Relaxed surfaces of BeW4B4 (Amm2)

Miller indices refer to the conventional cell with roughly a = 13.6 Å, b = 3.2 Å, c = 8.4 Å. A slab's termination, or an adsorbate's site, needn't be the most stable one. Unless it was free, the lattice is the bulk crystal's, which may come from another functional.

A (013) slab (40 B, 10 Be and 40 W atoms), relaxed in r2SCAN with the first 26 atoms held:
90
Lattice="6.3353 0 0 0 13.6508 0 0 0 24.0361" pbc="T T F"
B 1.575 0 10.237
B 3.815 3.71 10.383
B 3.798 6.825 10.364
B 3.815 9.941 10.383
B 4.847 1.573 11.558
B 4.847 12.078 11.558
B 0.742 5.26 11.694
B 0.742 8.391 11.694
W 0.835 1.533 11.799
W 0.835 12.117 11.799
W 3.071 5.311 11.941
W 3.071 8.339 11.941
Be 3.136 2.63 12.014
Be 3.136 11.021 12.014
W 3.206 0 12.094
W 5.429 3.748 12.22
W 5.428 6.825 12.22
W 5.429 9.903 12.22
B 5.526 0 12.332
B 1.431 3.71 12.478
B 1.414 6.825 12.458
B 1.431 9.941 12.478
B 2.463 1.573 13.653
B 2.463 12.078 13.653
B 4.694 5.26 13.788
B 4.694 8.391 13.788
B 3.847 0 7.392
B 3.297 1.607 7.422
B 3.297 12.044 7.422
B 5.482 5.249 7.539
B 5.482 8.402 7.539
B 6.106 6.825 7.603
W 5.537 1.467 7.741
Be 1.557 2.612 7.736
Be 1.557 11.039 7.736
W 5.537 12.184 7.741
B 6.106 3.671 7.757
B 6.106 9.98 7.757
W 1.406 5.289 7.924
W 1.406 8.362 7.924
W 1.585 0 7.971
W 3.834 3.746 8.102
W 3.845 6.825 8.099
W 3.834 9.905 8.102
B 0.889 1.589 9.458
B 0.889 12.061 9.458
B 3.137 5.276 9.609
B 3.137 8.374 9.609
W 3.223 1.545 9.723
W 3.223 12.105 9.723
Be 5.543 2.648 9.893
W 5.476 5.284 9.888
W 5.476 8.367 9.888
Be 5.543 11.003 9.893
W 5.558 0 9.997
W 1.494 3.754 10.133
W 1.463 6.825 10.091
W 1.494 9.896 10.133
W 4.765 1.533 13.891
W 4.765 12.117 13.891
W 0.727 5.3 14.046
W 0.727 8.351 14.046
W 0.795 0 14.119
Be 0.727 2.623 14.131
Be 0.727 11.028 14.131
W 3.047 3.732 14.304
W 3.034 6.825 14.303
W 3.047 9.919 14.304
B 3.113 0 14.392
B 5.395 3.703 14.576
B 5.381 6.825 14.568
B 5.395 9.948 14.576
W 2.436 1.536 15.915
W 2.436 12.115 15.915
W 4.857 0 16.059
W 4.696 5.285 16.071
W 4.696 8.366 16.071
B 0.178 1.593 16.316
Be 4.742 2.666 16.302
W 0.754 3.835 16.278
W 0.807 6.825 16.295
W 0.754 9.815 16.278
Be 4.742 10.985 16.302
B 0.178 12.058 16.316
B 0.773 0 16.459
B 3.006 3.666 16.602
B 2.437 5.258 16.624
B 2.437 8.392 16.624
B 3.006 9.984 16.602
B 3.055 6.825 16.667

A (100) slab (16 B, 4 Be and 16 W atoms), relaxed in r2SCAN with the first 18 atoms held:
36
Lattice="4.4723 0 0 2.2214 5.933 0 0 0 28.3908" pbc="T T F"
B 3.158 1.198 11.565
W 0.995 2.074 11.565
B 2.033 4.165 11.565
W 4.342 5.041 11.565
B 2.207 0.837 13.131
W 3.255 2.932 13.079
B 5.553 3.804 13.131
W 6.601 5.898 13.079
W 0.996 2.075 14.643
W 4.343 5.041 14.643
B 3.182 1.207 14.681
B 2.057 4.174 14.681
Be 4.472 0 15.761
Be 3.346 2.966 15.761
B 4.645 1.762 16.818
B 3.519 4.729 16.818
W 2.337 0.887 16.857
W 5.684 3.853 16.857
Be 6.591 5.885 7.601
B 3.196 1.206 8.4
B 2.02 4.173 8.427
W 0.982 2.011 8.574
W 4.325 5.098 8.56
B 2.221 0.84 9.987
W 3.274 2.931 9.959
B 5.541 3.803 9.966
W 6.614 5.907 10.098
W 3.436 2.992 18.342
B 1.126 2.127 18.409
B 4.494 5.101 18.423
W 0.083 0.046 18.467
W 2.366 0.953 19.851
W 5.701 3.808 19.865
B 4.653 1.769 20.015
B 3.568 4.739 19.977
Be 3.469 3.019 20.805

A (311) slab (40 B, 10 Be and 40 W atoms), relaxed in r2SCAN with the first 35 atoms held:
90
Lattice="4.4723 0 0 -1.096 16.2956 0 0 0 27.029" pbc="T T F"
B 2.207 6.572 11.218
W 3.255 2.848 11.29
W 0.995 4.585 11.399
B 2.057 0.828 11.456
B 1.298 10.776 11.521
B 1.081 2.329 11.993
Be -0.001 9.232 11.952
W 4.343 0.387 12.204
Be 1.125 15.259 12.34
B 3.182 7.668 12.374
W 3.463 13.856 12.484
B 2.26 11.894 12.686
W 3.255 5.385 12.944
W 0.996 7.162 13.08
B 2.033 3.443 13.15
B 1.298 13.41 13.239
W 2.337 9.666 13.294
W 0.099 11.415 13.42
B 1.081 4.952 13.703
W 2.129 1.228 13.775
W -0.13 2.965 13.884
B -0.165 15.504 13.942
B 0.172 9.156 14.006
Be 3.346 7.612 14.438
B -0.044 0.709 14.478
W 2.122 15.062 14.689
Be -0.001 13.639 14.825
B 2.057 6.048 14.859
W 2.337 12.236 14.969
B 1.134 10.273 15.171
W 2.129 3.765 15.429
B 0.907 1.823 15.635
W -0.129 5.542 15.565
B 0.172 11.79 15.724
W 1.212 8.046 15.779
Be -0.115 1.847 7.555
B 1.123 10.909 7.621
B 3.37 16.287 7.575
W 2.184 0.646 7.743
B -0.022 14.975 7.746
B 2.167 12.279 7.979
B -0.074 6.617 8.184
B 3.329 8.022 8.207
W 1.052 8.66 8.177
W 3.329 10.329 8.209
W -0.033 12.812 8.42
W 2.225 14.548 8.487
B 3.173 2.516 8.856
W -0.085 4.463 8.949
W 2.148 6.23 8.948
B 2.198 3.944 9.221
Be 1.188 10.882 9.553
W 1.074 2.004 9.729
Be 3.376 0.612 9.835
B -0.097 9.288 9.945
W 0.07 15.476 10.034
B 3.347 13.499 10.244
W -0.073 7.039 10.514
W 2.185 8.783 10.58
B 3.172 5.061 10.666
B 2.392 15 10.7
W 3.451 11.288 10.815
W 1.173 13.031 10.945
W 3.457 9.801 15.887
B -0.063 3.312 16.169
W 3.219 1.323 16.322
W -0.098 15.912 16.293
B 3.51 7.552 16.444
B 3.164 13.916 16.442
Be 2.18 5.976 16.848
B 2.191 15.401 16.919
W 0.98 13.44 17.107
B 0.887 4.407 17.291
Be 3.282 12.034 17.301
W 1.194 10.661 17.511
W 1.006 2.179 17.929
W 3.195 3.944 18.005
B 0.052 8.734 18.036
W 0.03 6.434 18.162
W 2.315 8.131 18.198
B 3.466 10.131 18.195
B 3.238 1.732 18.649
B 4.309 0.355 18.739
W 3.24 14.324 18.655
W 1.008 16.035 18.678
B 2.282 5.936 18.864
B 1.904 12.44 19.063
Be 1.046 4.41 19.194
W -0.249 11.949 19.425
B 0.951 13.869 19.385

A (113) slab (40 B, 10 Be and 40 W atoms), relaxed in r2SCAN with the first 34 atoms held:
90
Lattice="6.3353 0 0 2.3835 13.8105 0 0 0 25.155" pbc="T T F"
W 7.973 12.846 10.634
B 3.958 12.81 10.868
Be 5.519 1.647 10.953
B 3.126 4.295 11.035
W 1.477 2.721 11.327
W 5.455 4.308 11.287
B 3.126 7.39 11.51
B 3.815 2.644 11.575
W 5.455 7.302 11.746
W 1.476 5.763 11.793
B 7.231 11.055 11.935
B 3.798 5.727 12.029
Be 5.519 9.941 12.226
W 3.218 11.057 12.179
W 7.812 8.804 12.26
B 4.847 0.353 12.412
B 3.815 8.803 12.52
W 0.835 0.278 12.644
W 5.59 12.528 12.704
B 7.91 12.492 12.938
Be 3.136 1.329 13.023
B 0.742 3.977 13.105
W 5.429 2.403 13.396
W 3.071 3.991 13.357
B 1.431 2.327 13.645
B 7.078 7.073 13.58
W 3.071 6.984 13.816
W 5.428 5.445 13.863
B 4.847 10.738 14.005
B 1.414 5.409 14.098
W 7.17 10.74 14.249
W 5.429 8.487 14.33
Be 3.136 9.623 14.296
B 2.463 0.036 14.482
B 1.609 7.982 7.43
W 6.239 6.567 7.807
W 3.856 8.017 7.844
B 2.167 9.557 7.798
B 2.186 6.416 7.907
B 5.706 11.654 7.851
Be 3.969 10.633 8.015
B 6.259 13.242 8.064
W 6.263 9.445 8.201
W 7.94 11.747 8.178
B 3.316 1.012 8.324
W 5.556 0.832 8.634
W 3.994 13.15 8.625
Be 1.581 1.944 8.781
B 5.553 4.615 8.887
B 6.17 2.997 9.085
W 3.855 2.986 9.328
W 1.498 4.614 9.261
B 5.519 7.687 9.494
W 3.848 6.036 9.588
W 1.503 7.651 9.769
B 3.284 11.356 9.853
B 6.196 6.012 9.984
Be 7.942 10.265 10.143
W 5.621 11.375 10.138
W 3.893 9.122 10.208
B 0.899 0.686 10.34
B 6.222 9.125 10.437
W 3.228 0.609 10.597
B 7.782 8.491 14.594
W 3.193 12.214 14.706
W 7.159 13.748 14.704
B 5.505 12.172 14.972
Be 0.743 0.988 15.08
B 4.732 3.679 15.141
W 3.095 2.051 15.386
W 0.726 3.697 15.543
B 5.418 1.977 15.68
W 7.079 6.718 15.842
W 3.122 5.096 15.933
B 4.786 6.683 16.174
W 3.106 8.121 16.235
W 4.817 10.422 16.245
B 5.39 5.083 16.281
Be 7.103 9.247 16.467
B 5.375 8.223 16.599
B 2.548 10.309 16.628
W 7.218 11.906 16.629
W 4.807 13.454 16.699
B 3.15 11.841 17.026
B 2.531 13.412 17.074
B 2.398 3.333 17.239
Be 4.689 0.664 17.292
W 0.711 1.762 17.33
W 4.688 3.191 17.331
B 2.965 1.742 17.666
